Relaxed point defects in WMo3Se8 (P-6m2)

Each is one defect in a periodic cell, named by the atoms that it adds and removes. Nearby atoms may have rearranged, and its site needn't be the most stable one. Unless it was free, the lattice is the bulk crystal's, which may come from another functional.

Bi in place of one Se atom (BiMo57Se151W19, charge +1), relaxed in r2SCAN+rVV10:
228
Lattice="11.564 8.5841 0 -1.652 14.3068 0 4.956 -2.8614 26.2155" pbc="T T T"
W -0.001 0 -0.002
W 1.651 2.861 -0.002
W -0.001 5.723 -0.001
W 3.303 5.723 -0.001
W 6.607 5.723 -0.001
W 1.651 8.584 -0.001
W 4.955 8.584 -0.001
W 8.259 8.584 -0.001
W -0.001 11.446 -0.001
W 3.303 11.446 -0.002
W 6.607 11.446 -0.002
W 9.911 11.446 -0.002
W 1.651 14.307 -0.002
W 4.955 14.307 -0.002
W 8.259 14.307 -0.002
W 3.303 17.168 -0.002
W 6.607 17.168 -0.001
W 9.911 17.168 -0.001
W 8.259 20.029 -0.001
Se 1.651 4.768 1.66
Se 4.955 4.768 1.66
Se -0.001 7.63 1.66
Se 3.303 7.63 1.66
Se 6.607 7.63 1.66
Se 9.911 7.63 1.66
Se 1.651 10.491 1.66
Se 4.955 10.492 1.66
Se 8.259 10.491 1.66
Se 11.563 10.491 1.66
Se -0.002 13.353 1.66
Se 3.303 13.353 1.66
Se 6.607 13.353 1.66
Se 9.91 13.353 1.66
Se 1.651 16.214 1.66
Se 4.955 16.214 1.66
Se 8.258 16.214 1.66
Se 6.606 19.075 1.66
Se 9.911 19.075 1.66
Se 1.657 2.864 4.889
Se 4.965 2.862 4.893
Se 3.311 5.727 4.893
Se 6.611 5.722 4.897
Se 1.656 8.587 4.898
Se 4.958 8.586 4.897
Se 8.258 8.582 4.889
Se 11.567 8.584 4.889
Se 0.005 11.442 4.895
Se 3.307 11.445 4.898
Se 6.606 11.448 4.893
Se 9.914 11.448 4.889
Se 1.661 14.305 4.889
Se 4.961 14.308 4.898
Se 8.26 14.313 4.895
Se 11.567 14.315 4.89
Se 6.612 17.169 4.899
Se 9.915 17.171 4.899
Se 8.262 20.026 4.894
Mo 3.313 1.905 6.546
Mo 1.655 4.777 6.547
Mo 9.909 7.628 6.546
Mo 8.257 10.489 6.545
Mo 11.567 10.492 6.548
Mo 0.008 13.351 6.547
Mo 9.915 13.36 6.547
Mo 4.958 4.768 6.556
Mo 8.262 4.769 6.559
Mo 3.306 7.632 6.558
Mo 6.609 7.63 6.555
Mo 1.656 10.492 6.56
Mo 4.958 10.492 6.557
Mo 3.309 13.353 6.556
Mo 6.612 13.352 6.557
Mo 4.961 16.215 6.558
Mo 8.264 16.216 6.56
Mo 11.567 16.217 6.558
Mo 9.914 19.079 6.558
Se 1.665 2.867 8.195
Se 4.959 2.861 8.214
Se 3.306 5.723 8.214
Se 6.609 5.723 8.217
Se 9.913 5.727 8.215
Se 1.655 8.585 8.219
Se 4.959 8.584 8.217
Se 8.261 8.584 8.21
Se 11.567 8.576 8.196
Se 3.309 11.447 8.218
Se 6.612 11.444 8.214
Se 9.905 11.451 8.195
Se 1.657 14.307 8.212
Se 4.961 14.306 8.217
Se 8.266 14.307 8.215
Se 11.567 14.309 8.212
Se 6.611 17.17 8.22
Se 9.916 17.173 8.219
Se 11.568 20.034 8.216
Bi 11.571 10.503 11.062
Se 3.317 1.906 11.46
Se 1.654 4.763 11.468
Se 4.956 4.766 11.467
Se 8.262 4.771 11.461
Se 3.302 7.627 11.459
Se 6.608 7.629 11.466
Se 9.907 7.642 11.471
Se 13.213 7.65 11.476
Se 1.65 10.497 11.456
Se 4.956 10.49 11.462
Se 8.25 10.485 11.46
Se 6.611 13.35 11.464
Se 9.92 13.334 11.473
Se 3.306 13.352 11.464
Se 4.959 16.212 11.462
Se 8.264 16.211 11.457
Se 11.565 16.217 11.46
Se 9.912 19.083 11.465
Mo 3.315 0.009 13.125
Mo 4.967 2.859 13.128
Mo 3.307 5.726 13.125
Mo 6.607 5.718 13.12
Mo 9.909 5.724 13.124
Mo 1.653 8.59 13.114
Mo 4.95 8.584 13.118
Mo 8.255 8.589 13.128
Mo 3.303 11.443 13.117
Mo 6.603 11.443 13.127
Mo 9.872 11.432 13.145
Mo 13.253 11.444 13.139
Mo 4.961 14.304 13.119
Mo 8.261 14.309 13.121
Mo 11.57 14.313 13.118
Mo 6.613 17.167 13.114
Mo 9.912 17.171 13.114
Mo 11.568 20.031 13.122
Mo 11.555 8.562 13.156
Se 11.564 10.493 14.749
Se 3.324 1.899 14.798
Se 6.62 1.904 14.779
Se 4.958 4.768 14.781
Se 8.259 4.764 14.778
Se 3.301 7.634 14.778
Se 6.601 7.626 14.777
Se 9.895 7.62 14.797
Se 13.228 7.625 14.791
Se 1.653 10.491 14.778
Se 4.949 10.488 14.778
Se 8.238 10.481 14.803
Se 3.31 13.348 14.776
Se 6.61 13.354 14.78
Se 9.914 13.359 14.781
Se 13.215 13.363 14.784
Se 8.263 16.217 14.776
Se 11.564 16.219 14.771
Se 9.913 19.074 14.776
Se 3.307 0.001 17.998
Se 4.958 2.862 17.998
Se 8.262 2.862 17.999
Se 3.306 5.723 17.998
Se 6.61 5.723 17.999
Se 9.915 5.723 17.998
Se 13.217 5.723 17.998
Se 4.958 8.585 17.999
Se 8.261 8.585 17.999
Se 11.566 8.585 17.996
Se 3.306 11.446 17.999
Se 6.609 11.447 17.999
Se 9.914 11.446 17.996
Se 13.218 11.446 17.997
Se 4.957 14.307 17.999
Se 8.262 14.307 17.998
Se 11.566 14.307 17.998
Se 9.914 17.168 17.998
Se 13.217 17.168 17.999
Mo 4.957 -0.953 19.658
Mo 3.305 1.908 19.657
Mo 6.609 1.908 19.658
Mo 4.958 4.769 19.658
Mo 8.262 4.769 19.658
Mo 11.565 4.769 19.658
Mo 3.305 7.63 19.658
Mo 6.609 7.63 19.658
Mo 9.914 7.63 19.657
Mo 13.217 7.63 19.657
Mo 4.957 10.492 19.658
Mo 8.262 10.492 19.657
Mo 11.565 10.492 19.656
Mo 6.609 13.353 19.658
Mo 9.913 13.352 19.657
Mo 13.217 13.353 19.657
Mo 8.262 16.214 19.657
Mo 11.565 16.214 19.658
Mo 13.217 19.075 19.658
Se 6.61 0.001 21.317
Se 4.958 2.862 21.317
Se 8.262 2.862 21.317
Se 3.306 5.723 21.317
Se 6.61 5.723 21.317
Se 9.914 5.724 21.317
Se 13.218 5.724 21.317
Se 4.958 8.584 21.317
Se 8.262 8.585 21.316
Se 11.566 8.585 21.316
Se 14.869 8.585 21.317
Se 3.305 11.446 21.317
Se 6.61 11.446 21.317
Se 9.914 11.446 21.316
Se 13.218 11.446 21.316
Se 8.262 14.307 21.316
Se 11.566 14.306 21.316
Se 9.914 17.169 21.317
Se 13.218 17.168 21.317
Se 4.955 -0.954 24.552
Se 6.607 1.907 24.553
Se 9.91 1.907 24.553
Se 4.955 4.769 24.553
Se 8.259 4.769 24.553
Se 11.562 4.769 24.553
Se 6.607 7.63 24.553
Se 9.911 7.63 24.553
Se 13.215 7.63 24.553
Se 4.954 10.491 24.553
Se 8.259 10.491 24.552
Se 11.563 10.491 24.552
Se 14.867 10.491 24.553
Se 6.607 13.352 24.552
Se 9.91 13.353 24.553
Se 13.214 13.353 24.553
Se 11.562 16.214 24.553
Se 14.867 16.214 24.553
Se 13.214 19.075 24.553

Bi in place of one Se atom (BiMo57Se151W19, atomic moments summing to 0.9 μB), relaxed in r2SCAN+rVV10:
228
Lattice="11.564 8.5841 0 -1.652 14.3068 0 4.956 -2.8614 26.2155" pbc="T T T"
W -0.001 5.723 -0.003
W 1.651 8.584 -0.003
W 4.955 8.584 -0.003
W 8.259 8.584 -0.003
W 9.911 17.168 -0.002
W 8.259 20.029 -0.002
Se 1.65 4.768 1.659
Se 4.954 4.768 1.659
Se -0.002 7.63 1.659
Se 3.302 7.63 1.659
Se 6.606 7.63 1.659
Se 9.91 7.63 1.659
Se 1.65 10.491 1.659
Se 4.954 10.491 1.659
Se 8.258 10.491 1.659
Se 11.562 10.491 1.659
Se -0.002 13.352 1.659
Se 3.302 13.352 1.659
Se 6.606 13.353 1.659
Se 9.91 13.353 1.659
Se 1.65 16.214 1.659
Se 4.954 16.214 1.659
Se 8.258 16.214 1.659
Se 6.606 19.075 1.659
Se 9.91 19.075 1.659
Se 1.658 2.865 4.877
Se 4.966 2.864 4.88
Se 3.312 5.729 4.88
Se 6.612 5.724 4.885
Se 1.656 8.588 4.886
Se 4.958 8.587 4.885
Se 8.259 8.583 4.877
Se 11.568 8.585 4.878
Se 0.005 11.444 4.882
Se 3.308 11.446 4.886
Se 6.607 11.449 4.881
Se 9.914 11.449 4.878
Se 1.661 14.306 4.877
Se 4.962 14.309 4.886
Se 8.261 14.314 4.882
Se 11.567 14.317 4.877
Se 6.613 17.171 4.887
Se 9.915 17.173 4.887
Se 8.262 20.028 4.883
Mo 3.315 1.906 6.534
Mo 1.656 4.779 6.534
Mo 4.958 4.769 6.544
Mo 8.262 4.77 6.547
Mo 3.307 7.633 6.546
Mo 6.609 7.631 6.544
Mo 9.909 7.63 6.535
Mo 1.656 10.493 6.547
Mo 4.958 10.493 6.546
Mo 8.257 10.489 6.535
Mo 11.568 10.494 6.537
Mo 0.009 13.352 6.535
Mo 3.309 13.354 6.544
Mo 6.613 13.354 6.545
Mo 9.915 13.362 6.535
Mo 4.961 16.215 6.546
Mo 8.263 16.217 6.547
Mo 11.567 16.219 6.545
Mo 9.915 19.08 6.546
Se 1.668 2.871 8.182
Se 4.96 2.862 8.203
Se 3.306 5.725 8.203
Se 6.609 5.725 8.207
Se 9.914 5.728 8.205
Se 1.656 8.587 8.208
Se 4.96 8.586 8.207
Se 8.261 8.585 8.202
Se 11.568 8.576 8.185
Se 3.309 11.448 8.207
Se 6.613 11.446 8.204
Se 9.906 11.454 8.184
Se 1.658 14.309 8.201
Se 4.962 14.307 8.206
Se 8.267 14.309 8.205
Se 11.568 14.311 8.202
Se 6.612 17.171 8.209
Se 9.917 17.173 8.208
Se 11.568 20.035 8.205
Bi 11.579 10.51 11.041
Se 3.321 1.911 11.469
Se 1.661 4.761 11.474
Se 4.961 4.768 11.476
Se 8.265 4.77 11.472
Se 3.303 7.628 11.47
Se 6.61 7.631 11.481
Se 9.904 7.648 11.486
Se 13.2 7.665 11.494
Se 1.645 10.498 11.468
Se 4.952 10.49 11.472
Se 8.248 10.478 11.473
Se 6.609 13.346 11.475
Se 9.924 13.315 11.487
Se 3.301 13.355 11.475
Se 4.962 16.212 11.472
Se 8.267 16.204 11.468
Se 11.565 16.208 11.471
Se 9.911 19.081 11.476
Mo 3.312 0.021 13.139
Mo 4.969 2.862 13.141
Mo 3.311 5.725 13.137
Mo 6.611 5.719 13.134
Mo 9.909 5.726 13.139
Mo 1.651 8.587 13.128
Mo 4.95 8.585 13.132
Mo 8.259 8.595 13.148
Mo 3.299 11.446 13.13
Mo 6.601 11.439 13.141
Mo 4.96 14.306 13.132
Mo 8.264 14.3 13.134
Mo 11.577 14.299 13.131
Mo 6.617 17.165 13.128
Mo 9.914 17.166 13.127
Mo 11.564 20.037 13.135
Mo 11.533 8.589 13.184
Mo 9.877 11.4 13.168
Mo 13.252 11.441 13.152
Se 3.328 1.905 14.814
Se 6.621 1.905 14.793
Se 4.961 4.77 14.797
Se 8.261 4.76 14.794
Se 3.299 7.632 14.793
Se 6.599 7.626 14.795
Se 9.899 7.617 14.823
Se 13.219 7.634 14.806
Se 1.648 10.492 14.791
Se 4.943 10.489 14.795
Se 8.233 10.485 14.827
Se 11.569 10.498 14.791
Se 9.917 13.345 14.797
Se 3.306 13.352 14.79
Se 6.609 13.352 14.793
Se 13.221 13.36 14.802
Se 8.266 16.208 14.789
Se 11.565 16.21 14.786
Se 9.914 19.073 14.79
Se 3.307 0.001 18.003
Se 4.959 2.863 18.003
Se 8.263 2.862 18.003
Se 3.306 5.724 18.003
Se 6.61 5.724 18.003
Se 9.914 5.723 18.003
Se 13.218 5.723 18.003
Se 4.958 8.585 18.004
Se 8.261 8.585 18.005
Se 11.566 8.585 18.002
Se 3.306 11.446 18.004
Se 6.609 11.447 18.004
Se 9.914 11.446 18.002
Se 13.218 11.446 18.003
Se 4.958 14.308 18.003
Se 8.262 14.307 18.002
Se 11.566 14.308 18.003
Se 9.914 17.169 18.002
Se 13.218 17.169 18.003
Mo 4.958 -0.954 19.664
Mo 3.306 1.908 19.663
Mo 6.61 1.908 19.663
Mo 4.958 4.769 19.663
Mo 8.262 4.769 19.663
Mo 11.566 4.769 19.663
Mo 3.305 7.63 19.663
Mo 6.609 7.63 19.664
Mo 9.914 7.63 19.663
Mo 13.218 7.63 19.663
Mo 4.957 10.492 19.664
Mo 8.261 10.492 19.663
Mo 11.565 10.492 19.663
Mo 6.609 13.354 19.663
Mo 9.913 13.353 19.662
Mo 13.218 13.353 19.663
Mo 8.262 16.214 19.663
Mo 11.565 16.214 19.663
Mo 13.217 19.076 19.663
Se 6.61 0.001 21.323
Se 4.958 2.862 21.323
Se 8.263 2.862 21.323
Se 3.306 5.723 21.323
Se 6.61 5.723 21.323
Se 9.914 5.724 21.323
Se 13.218 5.724 21.323
Se 4.958 8.585 21.323
Se 8.262 8.585 21.323
Se 11.567 8.585 21.322
Se 14.87 8.585 21.323
Se 3.305 11.446 21.323
Se 6.61 11.447 21.323
Se 9.914 11.446 21.323
Se 13.218 11.446 21.322
Se 8.262 14.308 21.322
Se 11.566 14.307 21.322
Se 9.914 17.169 21.323
Se 13.218 17.168 21.323
Se 4.954 -0.954 24.551
Se 6.606 1.907 24.551
Se 9.91 1.907 24.551
Se 4.954 4.768 24.551
Se 8.258 4.769 24.551
Se 11.562 4.768 24.551
Se 6.606 7.63 24.551
Se 9.91 7.63 24.551
Se 13.215 7.629 24.551
Se 4.954 10.491 24.551
Se 8.258 10.491 24.55
Se 11.562 10.491 24.551
Se 14.866 10.491 24.551
Se 6.606 13.352 24.55
Se 9.91 13.353 24.551
Se 13.214 13.353 24.551
Se 11.562 16.214 24.551
Se 14.866 16.214 24.551
Se 13.214 19.075 24.551
W 4.955 -2.861 26.213
W 6.607 0 26.213
W 8.259 2.862 26.213
W 11.563 2.862 26.213
W 4.955 8.584 26.213
W 8.259 8.584 26.213
W 11.563 8.584 26.213
W 14.867 8.584 26.213
W 6.607 11.445 26.213
W 9.911 11.446 26.212
W 13.215 11.446 26.213
W 8.259 14.307 26.213
W 11.563 14.307 26.213

Ti in place of one W atom (Mo57Se152TiW18, atomic moments summing to 1.7 μB), relaxed in r2SCAN+rVV10:
228
Lattice="11.564 8.5841 0 -1.652 14.3068 0 4.956 -2.8614 26.2155" pbc="T T T"
Ti 0.018 0.019 0
W 1.668 2.883 0
W -0.001 5.742 0
W 3.299 5.737 0.001
W 6.605 5.726 0
W 1.654 8.586 0.001
W 4.954 8.583 0.001
W 8.189 8.562 0
W 0.06 11.424 0
W 3.311 11.438 0.001
W 6.62 11.455 0
W 9.921 11.507 0
W 1.679 14.318 0
W 4.972 14.303 0
W 8.252 14.32 0
W 3.293 17.161 0
W 6.598 17.175 0
W 9.915 17.18 0
W 8.196 19.987 0
Se 9.886 7.619 1.633
Se 8.273 10.49 1.647
Se 0.025 13.337 1.648
Se 9.911 19.095 1.646
Se 1.653 4.787 1.664
Se 4.947 4.767 1.657
Se -0.001 7.643 1.666
Se 3.301 7.634 1.666
Se 6.578 7.62 1.681
Se 1.679 10.477 1.677
Se 4.967 10.494 1.661
Se 11.56 10.525 1.652
Se 3.321 13.35 1.661
Se 6.615 13.357 1.669
Se 9.908 13.391 1.67
Se 1.65 16.217 1.667
Se 4.951 16.211 1.661
Se 8.256 16.228 1.661
Se 6.577 19.061 1.682
Se 1.653 2.862 4.894
Se 4.958 2.862 4.895
Se 3.306 5.723 4.896
Se 6.61 5.723 4.896
Se 1.653 8.584 4.896
Se 4.958 8.585 4.896
Se 8.262 8.585 4.894
Se 11.566 8.585 4.893
Se 0.002 11.446 4.895
Se 3.305 11.446 4.896
Se 6.61 11.446 4.895
Se 9.914 11.447 4.894
Se 1.653 14.307 4.894
Se 4.957 14.308 4.896
Se 8.261 14.307 4.897
Se 11.565 14.308 4.896
Se 6.61 17.169 4.897
Se 9.913 17.169 4.896
Se 8.262 20.03 4.895
Mo 3.304 1.907 6.554
Mo 1.653 4.769 6.555
Mo 4.957 4.769 6.555
Mo 8.261 4.769 6.556
Mo 3.305 7.63 6.556
Mo 6.609 7.63 6.555
Mo 9.913 7.63 6.554
Mo 1.652 10.491 6.556
Mo 4.957 10.491 6.555
Mo 8.261 10.491 6.555
Mo 11.565 10.492 6.554
Mo 0.001 13.353 6.554
Mo 3.304 13.353 6.555
Mo 6.609 13.353 6.555
Mo 9.913 13.352 6.556
Mo 4.957 16.214 6.556
Mo 8.261 16.214 6.556
Mo 11.565 16.214 6.556
Mo 9.913 19.076 6.556
Se 1.653 2.862 8.215
Se 4.957 2.862 8.215
Se 3.306 5.723 8.215
Se 6.61 5.724 8.216
Se 9.914 5.724 8.216
Se 1.654 8.585 8.216
Se 4.958 8.585 8.216
Se 8.262 8.585 8.215
Se 11.566 8.585 8.214
Se 3.305 11.446 8.215
Se 6.61 11.446 8.215
Se 9.914 11.446 8.215
Se 1.653 14.308 8.215
Se 4.957 14.307 8.216
Se 8.262 14.307 8.216
Se 11.566 14.307 8.216
Se 6.609 17.169 8.216
Se 9.913 17.169 8.216
Se 11.565 20.031 8.215
Se 3.303 1.907 11.448
Se 1.651 4.769 11.447
Se 4.955 4.768 11.447
Se 8.259 4.768 11.447
Se 3.303 7.63 11.447
Se 6.607 7.63 11.447
Se 9.911 7.63 11.447
Se 13.215 7.63 11.447
Se 1.651 10.492 11.447
Se 4.954 10.492 11.448
Se 8.259 10.491 11.447
Se 11.563 10.492 11.448
Se 3.302 13.353 11.448
Se 6.606 13.353 11.448
Se 9.91 13.353 11.447
Se 4.954 16.214 11.448
Se 8.258 16.214 11.447
Se 11.563 16.214 11.447
Se 9.911 19.075 11.447
Mo 3.303 0.001 13.108
Mo 4.955 2.862 13.108
Mo 8.259 2.862 13.108
Mo 3.303 5.723 13.108
Mo 6.607 5.723 13.108
Mo 9.911 5.723 13.107
Mo 1.651 8.585 13.108
Mo 4.955 8.585 13.108
Mo 8.259 8.585 13.108
Mo 11.563 8.585 13.108
Mo 3.303 11.446 13.108
Mo 6.607 11.446 13.108
Mo 9.911 11.446 13.108
Mo 13.216 11.446 13.108
Mo 4.955 14.307 13.108
Mo 8.259 14.308 13.108
Mo 11.563 14.308 13.108
Mo 9.911 17.169 13.107
Mo 11.563 20.03 13.108
Se 3.303 1.908 14.769
Se 6.607 1.907 14.769
Se 4.955 4.769 14.768
Se 8.259 4.769 14.768
Se 3.302 7.63 14.768
Se 6.607 7.63 14.768
Se 9.911 7.63 14.768
Se 13.215 7.63 14.769
Se 1.65 10.491 14.768
Se 4.955 10.491 14.769
Se 8.259 10.491 14.768
Se 11.563 10.491 14.768
Se 3.302 13.352 14.769
Se 6.607 13.352 14.768
Se 9.911 13.353 14.768
Se 13.215 13.353 14.768
Se 8.259 16.214 14.768
Se 11.562 16.214 14.768
Se 9.911 19.075 14.768
Se 3.306 0 18.001
Se 4.958 2.861 18
Se 8.262 2.862 18
Se 3.305 5.723 18
Se 6.609 5.723 18
Se 9.914 5.724 18
Se 13.218 5.723 18.001
Se 4.957 8.585 18.001
Se 8.262 8.585 18.001
Se 11.566 8.585 18.001
Se 3.305 11.446 18.002
Se 6.609 11.446 18.001
Se 9.913 11.446 18
Se 13.218 11.446 18
Se 4.957 14.307 18.001
Se 8.261 14.307 18
Se 11.565 14.307 18
Se 9.914 17.169 18
Se 13.218 17.169 18
Mo 4.957 -0.954 19.662
Mo 3.305 1.907 19.66
Mo 6.609 1.907 19.661
Mo 4.957 4.769 19.66
Mo 8.261 4.768 19.66
Mo 11.565 4.769 19.66
Mo 3.305 7.63 19.66
Mo 6.609 7.63 19.66
Mo 9.913 7.63 19.661
Mo 13.218 7.63 19.661
Mo 4.957 10.491 19.662
Mo 8.26 10.492 19.661
Mo 11.565 10.491 19.661
Mo 6.608 13.353 19.662
Mo 9.913 13.352 19.66
Mo 13.217 13.353 19.66
Mo 8.261 16.214 19.66
Mo 11.565 16.214 19.66
Mo 13.217 19.075 19.662
Se 6.609 0.001 21.322
Se 4.958 2.862 21.32
Se 8.262 2.862 21.32
Se 3.306 5.723 21.32
Se 6.61 5.723 21.319
Se 9.914 5.724 21.319
Se 13.218 5.723 21.322
Se 4.958 8.584 21.321
Se 8.261 8.585 21.32
Se 11.567 8.585 21.321
Se 14.87 8.585 21.322
Se 3.305 11.446 21.323
Se 6.609 11.446 21.322
Se 9.913 11.446 21.32
Se 13.218 11.446 21.32
Se 8.261 14.307 21.32
Se 11.566 14.307 21.32
Se 9.914 17.169 21.319
Se 13.218 17.168 21.321
Se 11.534 4.759 24.535
Se 6.635 7.615 24.539
Se 11.571 10.495 24.547
Se 14.864 10.529 24.546
Se 6.606 13.355 24.548
Se 11.532 16.2 24.534
Se 4.952 -0.92 24.563
Se 6.609 1.926 24.552
Se 9.903 1.906 24.559
Se 4.955 4.782 24.55
Se 8.257 4.773 24.551
Se 9.923 7.632 24.556
Se 13.229 7.628 24.569
Se 4.981 10.476 24.567
Se 8.277 10.489 24.555
Se 9.907 13.349 24.555
Se 13.212 13.367 24.555
Se 14.867 16.234 24.57
Se 13.19 19.065 24.582

Ti in place of one W atom (Mo57Se152TiW18, charge -2), relaxed in r2SCAN+rVV10:
228
Lattice="11.564 8.5841 0 -1.652 14.3068 0 4.956 -2.8614 26.2155" pbc="T T T"
W 1.667 2.892 0
W 0.007 5.737 -0.001
W 3.306 5.733 0
W 6.609 5.724 0
W 1.666 8.59 0
W 4.961 8.581 0
W 8.24 8.582 0
W 0.026 11.429 0
W 3.317 11.446 0
W 6.621 11.448 0
W 9.91 11.479 -0.001
Ti -1.643 14.311 0
W 1.687 14.305 0
W 4.969 14.303 -0.001
W 8.271 14.32 -0.001
W 3.307 17.169 0
W 6.606 17.171 0
W 9.918 17.178 0
W 8.249 20.014 0
Se 1.657 4.784 1.665
Se 4.957 4.769 1.659
Se 0.007 7.642 1.66
Se 3.31 7.634 1.664
Se 6.606 7.628 1.666
Se 9.907 7.628 1.655
Se 1.668 10.491 1.667
Se 4.969 10.492 1.659
Se 8.274 10.492 1.655
Se 11.57 10.509 1.655
Se 0.019 13.349 1.656
Se 3.321 13.35 1.665
Se 6.622 13.356 1.66
Se 9.919 13.37 1.666
Se 1.652 16.214 1.655
Se 4.958 16.212 1.66
Se 8.264 16.225 1.66
Se 6.604 19.073 1.665
Se 9.918 19.087 1.656
Se 1.655 2.863 4.889
Se 4.959 2.863 4.891
Se 3.308 5.724 4.893
Se 6.611 5.724 4.892
Se 1.654 8.585 4.893
Se 4.959 8.586 4.893
Se 8.263 8.586 4.889
Se 11.567 8.586 4.885
Se 0.002 11.447 4.889
Se 3.306 11.447 4.892
Se 6.61 11.447 4.891
Se 9.915 11.447 4.889
Se 1.654 14.309 4.889
Se 4.959 14.309 4.893
Se 8.262 14.308 4.893
Se 11.567 14.308 4.892
Se 6.611 17.17 4.893
Se 9.915 17.169 4.891
Se 8.264 20.031 4.889
Mo 3.306 1.909 6.554
Mo 1.654 4.769 6.554
Mo 4.959 4.77 6.556
Mo 8.263 4.771 6.554
Mo 3.306 7.631 6.556
Mo 6.611 7.631 6.554
Mo 9.915 7.631 6.551
Mo 1.653 10.493 6.554
Mo 4.958 10.493 6.556
Mo 8.262 10.493 6.554
Mo 11.566 10.492 6.551
Mo 0.002 13.354 6.551
Mo 3.305 13.354 6.554
Mo 6.61 13.354 6.556
Mo 9.914 13.353 6.554
Mo 4.958 16.215 6.556
Mo 8.262 16.215 6.556
Mo 11.566 16.215 6.556
Mo 9.914 19.077 6.554
Se 1.654 2.862 8.212
Se 4.958 2.862 8.214
Se 3.306 5.724 8.214
Se 6.611 5.725 8.214
Se 9.915 5.726 8.212
Se 1.654 8.586 8.214
Se 4.959 8.585 8.214
Se 8.264 8.585 8.212
Se 11.567 8.586 8.211
Se 3.306 11.447 8.214
Se 6.611 11.446 8.214
Se 9.915 11.446 8.212
Se 1.653 14.308 8.212
Se 4.958 14.308 8.214
Se 8.263 14.308 8.214
Se 11.567 14.307 8.214
Se 6.611 17.17 8.214
Se 9.914 17.17 8.214
Se 11.566 20.032 8.212
Se 3.302 1.906 11.447
Se 1.65 4.768 11.447
Se 4.954 4.767 11.447
Se 8.258 4.767 11.446
Se 3.302 7.629 11.447
Se 6.606 7.629 11.447
Se 9.91 7.629 11.446
Se 13.214 7.629 11.447
Se 1.65 10.491 11.447
Se 4.953 10.491 11.447
Se 8.258 10.49 11.447
Se 11.562 10.49 11.447
Se 3.302 13.352 11.447
Se 6.606 13.351 11.447
Se 9.91 13.352 11.447
Se 4.953 16.213 11.447
Se 8.257 16.213 11.446
Se 11.562 16.213 11.446
Se 9.91 19.074 11.446
Mo 3.302 -0.001 13.108
Mo 4.954 2.861 13.108
Mo 8.258 2.861 13.108
Mo 3.303 5.722 13.108
Mo 6.606 5.722 13.108
Mo 9.91 5.722 13.107
Mo 1.65 8.584 13.108
Mo 4.954 8.584 13.108
Mo 8.258 8.583 13.108
Mo 11.562 8.584 13.108
Mo 3.302 11.445 13.108
Mo 6.606 11.445 13.108
Mo 9.91 11.445 13.108
Mo 13.214 11.445 13.108
Mo 4.954 14.306 13.108
Mo 8.258 14.306 13.108
Mo 11.562 14.306 13.108
Mo 9.91 17.167 13.107
Mo 11.562 20.029 13.108
Se 3.302 1.906 14.769
Se 6.606 1.906 14.769
Se 4.954 4.768 14.769
Se 8.258 4.768 14.768
Se 3.302 7.629 14.768
Se 6.606 7.629 14.768
Se 9.91 7.629 14.769
Se 13.214 7.629 14.769
Se 1.65 10.49 14.769
Se 4.954 10.49 14.769
Se 8.258 10.49 14.769
Se 11.562 10.49 14.769
Se 3.302 13.351 14.769
Se 6.606 13.351 14.769
Se 9.91 13.352 14.769
Se 13.214 13.352 14.769
Se 8.258 16.213 14.768
Se 11.561 16.213 14.769
Se 9.91 19.074 14.768
Se 3.308 0 18.003
Se 4.959 2.862 18.002
Se 8.263 2.862 18.001
Se 3.306 5.725 18.001
Se 6.61 5.725 18.001
Se 9.915 5.725 18.001
Se 13.22 5.724 18.003
Se 4.958 8.587 18.003
Se 8.262 8.587 18.002
Se 11.568 8.585 18.001
Se 3.306 11.447 18.005
Se 6.609 11.447 18.003
Se 9.914 11.447 18.001
Se 13.219 11.446 18.001
Se 4.958 14.307 18.003
Se 8.262 14.308 18.001
Se 11.567 14.309 18.001
Se 9.916 17.17 18.001
Se 13.219 17.171 18.003
Mo 4.958 -0.953 19.664
Mo 3.306 1.907 19.661
Mo 6.61 1.908 19.661
Mo 4.958 4.769 19.66
Mo 8.262 4.77 19.659
Mo 11.567 4.77 19.661
Mo 3.306 7.631 19.662
Mo 6.61 7.632 19.661
Mo 9.914 7.632 19.66
Mo 13.219 7.631 19.661
Mo 4.958 10.493 19.664
Mo 8.262 10.493 19.661
Mo 11.566 10.492 19.66
Mo 6.61 13.354 19.661
Mo 9.914 13.354 19.66
Mo 13.219 13.354 19.66
Mo 8.263 16.215 19.66
Mo 11.567 16.216 19.661
Mo 13.219 19.077 19.664
Se 6.611 0.001 21.327
Se 4.959 2.863 21.324
Se 8.264 2.863 21.322
Se 3.307 5.724 21.324
Se 6.611 5.724 21.322
Se 9.915 5.725 21.322
Se 13.219 5.724 21.327
Se 4.959 8.586 21.327
Se 8.263 8.586 21.324
Se 11.567 8.586 21.324
Se 14.871 8.585 21.327
Se 3.307 11.447 21.33
Se 6.61 11.448 21.326
Se 9.915 11.447 21.323
Se 13.219 11.447 21.323
Se 8.263 14.309 21.324
Se 11.567 14.308 21.323
Se 9.915 17.17 21.324
Se 13.219 17.17 21.327
Se 6.613 1.923 24.549
Se 11.562 4.766 24.549
Se 6.624 7.63 24.549
Se 8.277 10.488 24.549
Se 14.875 10.509 24.549
Se 11.56 16.212 24.55
Se 4.962 -0.936 24.559
Se 9.912 1.908 24.556
Se 4.962 4.781 24.554
Se 8.266 4.773 24.552
Se 9.925 7.63 24.556
Se 13.23 7.631 24.56
Se 4.975 10.488 24.558
Se 11.578 10.494 24.554
Se 6.608 13.353 24.559
Se 9.914 13.351 24.554
Se 13.22 13.364 24.554
Se 14.874 16.226 24.559
Se 13.211 19.073 24.56
